Relaxed structures: Ca2Bi2O7

In Ca2Bi2O7, a fraction x of the Bi atoms was replaced by Sb. Every composition used one cell of 22 atoms with 4 of these sites, and the atoms and the lattice relaxed.

Ca2Bi2O7 (Imma), relaxed in PBEsol (VASP):
{"group": "Imma", "cell": {"a": 7.666, "b": 10.628, "c": 7.636}, "sites": [["Bi", "4b", 0, 0, 0.5], ["Bi", "4c", 0.25, 0.25, 0.25], ["Ca", "4a", 0, 0, 0], ["Ca", "4d", 0.25, 0.25, 0.75], ["O", "4e", 0, 0.25, 0.1438], ["O", "8h", 0, 0.0981, 0.7371], ["O", "16j", 0.2198, 0.1181, 0.4499]]}

Ca2Bi2O7 (Imma), relaxed in r2SCAN (VASP):
{"group": "Imma", "cell": {"a": 7.672, "b": 10.65, "c": 7.663}, "sites": [["Bi", "4b", 0, 0, 0.5], ["Bi", "4c", 0.25, 0.25, 0.25], ["Ca", "4a", 0, 0, 0], ["Ca", "4d", 0.25, 0.25, 0.75], ["O", "4e", 0, 0.25, 0.1466], ["O", "8h", 0, 0.0974, 0.7358], ["O", "16j", 0.218, 0.1182, 0.4476]]}

Ca2Bi2O7 (Imma), relaxed in SOGGA11 (VASP):
{"group": "Imma", "cell": {"a": 7.773, "b": 10.825, "c": 7.781}, "sites": [["Bi", "4b", 0, 0, 0.5], ["Bi", "4c", 0.25, 0.25, 0.25], ["Ca", "4a", 0, 0, 0], ["Ca", "4d", 0.25, 0.25, 0.75], ["O", "4e", 0, 0.25, 0.1501], ["O", "8h", 0, 0.0952, 0.7333], ["O", "16j", 0.2135, 0.1184, 0.443]]}

Ca4Bi3SbO14 (C2/m), relaxed in PBEsol (VASP):
{"group": "C2/m", "cell": {"a": 12.952, "b": 7.577, "c": 7.611, "beta": 125.56}, "sites": [["Bi", "2c", 0, 0, 0.5], ["Bi", "4e", 0.25, 0.25, 0], ["Ca", "2a", 0, 0, 0], ["Ca", "2d", 0, 0.5, 0.5], ["Ca", "4f", 0.25, 0.25, 0.5], ["O", "4i", 0.0893, 0.5, 0.319], ["O", "4i", 0.0994, 0, 0.3617], ["O", "4i", 0.2246, 0, 0.0838], ["O", "8j", 0.1154, 0.296, 0.0613], ["O", "8j", 0.1198, 0.2246, 0.6663], ["Sb", "2b", 0, 0.5, 0]]}

Ca4Bi3SbO14 (C2/m), relaxed in SOGGA11 (VASP):
{"group": "C2/m", "cell": {"a": 13.16, "b": 7.691, "c": 7.743, "beta": 125.46}, "sites": [["Bi", "2c", 0, 0, 0.5], ["Bi", "4e", 0.25, 0.25, 0], ["Ca", "2a", 0, 0, 0], ["Ca", "2d", 0, 0.5, 0.5], ["Ca", "4f", 0.25, 0.25, 0.5], ["O", "4i", 0.0889, 0.5, 0.3149], ["O", "4i", 0.096, 0, 0.3612], ["O", "4i", 0.2335, 0, 0.0892], ["O", "8j", 0.1146, 0.2997, 0.0524], ["O", "8j", 0.1204, 0.2167, 0.6731], ["Sb", "2b", 0, 0.5, 0]]}

Ca2BiSbO7 (Imma), relaxed in PBEsol (VASP):
{"group": "Imma", "cell": {"a": 7.489, "b": 10.426, "c": 7.591}, "sites": [["Bi", "4c", 0.25, 0.25, 0.25], ["Ca", "4a", 0, 0, 0], ["Ca", "4d", 0.25, 0.25, 0.75], ["O", "4e", 0, 0.25, 0.1279], ["O", "8h", 0, 0.0902, 0.7307], ["O", "16j", 0.2079, 0.1162, 0.4486], ["Sb", "4b", 0, 0, 0.5]]}

Ca2BiSbO7 (Imma), relaxed in r2SCAN (VASP):
{"group": "Imma", "cell": {"a": 7.488, "b": 10.433, "c": 7.609}, "sites": [["Bi", "4c", 0.25, 0.25, 0.25], ["Ca", "4a", 0, 0, 0], ["Ca", "4d", 0.25, 0.25, 0.75], ["O", "4e", 0, 0.25, 0.1295], ["O", "8h", 0, 0.0895, 0.729], ["O", "16j", 0.2055, 0.1161, 0.4461], ["Sb", "4b", 0, 0, 0.5]]}

Ca2BiSbO7 (Imma), relaxed in SOGGA11 (VASP):
{"group": "Imma", "cell": {"a": 7.606, "b": 10.614, "c": 7.709}, "sites": [["Bi", "4c", 0.25, 0.25, 0.25], ["Ca", "4a", 0, 0, 0], ["Ca", "4d", 0.25, 0.25, 0.75], ["O", "4e", 0, 0.25, 0.1345], ["O", "8h", 0, 0.0894, 0.7278], ["O", "16j", 0.2028, 0.1162, 0.4417], ["Sb", "4b", 0, 0, 0.5]]}

Ca4BiSb3O14 (C2/m), relaxed in PBEsol (VASP):
{"group": "C2/m", "cell": {"a": 10.569, "b": 10.331, "c": 7.415, "beta": 134.53}, "sites": [["Bi", "2a", 0, 0, 0], ["Ca", "2b", 0, 0.5, 0], ["Ca", "2d", 0, 0.5, 0.5], ["Ca", "4e", 0.25, 0.25, 0], ["O", "4i", 0.1114, 0, 0.8533], ["O", "8j", 0.0198, 0.3426, 0.2655], ["O", "8j", 0.1864, 0.1308, 0.641], ["O", "8j", 0.2009, 0.135, 0.2375], ["Sb", "2c", 0, 0, 0.5], ["Sb", "4f", 0.25, 0.25, 0.5]]}

Ca4BiSb3O14 (C2/m), relaxed in r2SCAN (VASP):
{"group": "C2/m", "cell": {"a": 10.568, "b": 10.33, "c": 7.408, "beta": 134.41}, "sites": [["Bi", "2a", 0, 0, 0], ["Ca", "2b", 0, 0.5, 0], ["Ca", "2d", 0, 0.5, 0.5], ["Ca", "4e", 0.25, 0.25, 0], ["O", "4i", 0.1095, 0, 0.8509], ["O", "8j", 0.0214, 0.3418, 0.2672], ["O", "8j", 0.1836, 0.1306, 0.6354], ["O", "8j", 0.1986, 0.1352, 0.2373], ["Sb", "2c", 0, 0, 0.5], ["Sb", "4f", 0.25, 0.25, 0.5]]}

Ca4BiSb3O14 (C2/m), relaxed in SOGGA11 (VASP):
{"group": "C2/m", "cell": {"a": 10.718, "b": 10.508, "c": 7.518, "beta": 134.38}, "sites": [["Bi", "2a", 0, 0, 0], ["Ca", "2b", 0, 0.5, 0], ["Ca", "2d", 0, 0.5, 0.5], ["Ca", "4e", 0.25, 0.25, 0], ["O", "4i", 0.1067, 0, 0.849], ["O", "8j", 0.0226, 0.3416, 0.2691], ["O", "8j", 0.1812, 0.1307, 0.6308], ["O", "8j", 0.1941, 0.1351, 0.2352], ["Sb", "2c", 0, 0, 0.5], ["Sb", "4f", 0.25, 0.25, 0.5]]}

Ca2Sb2O7 (Imma), relaxed in HSE06 (VASP):
{"group": "Imma", "cell": {"a": 7.313, "b": 10.235, "c": 7.491}, "sites": [["Ca", "4a", 0, 0, 0], ["Ca", "4d", 0.25, 0.25, 0.75], ["O", "4e", 0, 0.25, 0.1537], ["O", "8h", 0, 0.0937, 0.728], ["O", "16j", 0.2078, 0.1182, 0.4357], ["Sb", "4b", 0, 0, 0.5], ["Sb", "4c", 0.25, 0.25, 0.25]]}

Ca2Sb2O7 (Imma), relaxed in PBEsol (VASP):
{"group": "Imma", "cell": {"a": 7.334, "b": 10.24, "c": 7.479}, "sites": [["Ca", "4a", 0, 0, 0], ["Ca", "4d", 0.25, 0.25, 0.75], ["O", "4e", 0, 0.25, 0.1502], ["O", "8h", 0, 0.0946, 0.7299], ["O", "16j", 0.2108, 0.1181, 0.4389], ["Sb", "4b", 0, 0, 0.5], ["Sb", "4c", 0.25, 0.25, 0.25]]}

Ca2Sb2O7 (Imma), relaxed in SOGGA11 (VASP):
{"group": "Imma", "cell": {"a": 7.429, "b": 10.407, "c": 7.613}, "sites": [["Ca", "4a", 0, 0, 0], ["Ca", "4d", 0.25, 0.25, 0.75], ["O", "4e", 0, 0.25, 0.1534], ["O", "8h", 0, 0.0935, 0.7271], ["O", "16j", 0.2063, 0.118, 0.4338], ["Sb", "4b", 0, 0, 0.5], ["Sb", "4c", 0.25, 0.25, 0.25]]}
